Relaxed structures: Au3In2 with Pd on 4 of 12 Au sites and Sn on 1 of 8 In sites

The cell and atoms relaxed within their starting symmetry. The learned potential PET-MAD chose the sites of any additives.

The crystal (Au8In7Pd4Sn), relaxed in r2SCAN:
20
Lattice="7.2699 0.0594 -0.0523 -1.4821 7.0625 -0.0039 -2.9536 -3.576 7.9192" pbc="T T T"
Au -0.05 -0.021 0.143
Au 2.378 1.146 1.099
In 2.928 6.399 1.242
In 0.094 2.894 1.311
Au 5.161 4.586 1.28
In 1.449 -1.117 2.637
Pd 2.072 4.211 2.676
Au -0.874 0.666 2.778
In 4.254 2.431 2.761
Au 1.582 1.658 3.786
Au -2.921 5.228 3.968
Sn 2.887 -2.231 5.202
Pd 0.704 -0.545 5.268
Pd 3.524 2.967 5.346
In -1.625 1.094 5.432
Au 0.663 2.444 6.371
In -1.528 4.148 6.36
In 2.864 0.58 6.534
Pd -2.301 -1.281 6.611
Au -0.188 0.142 7.878
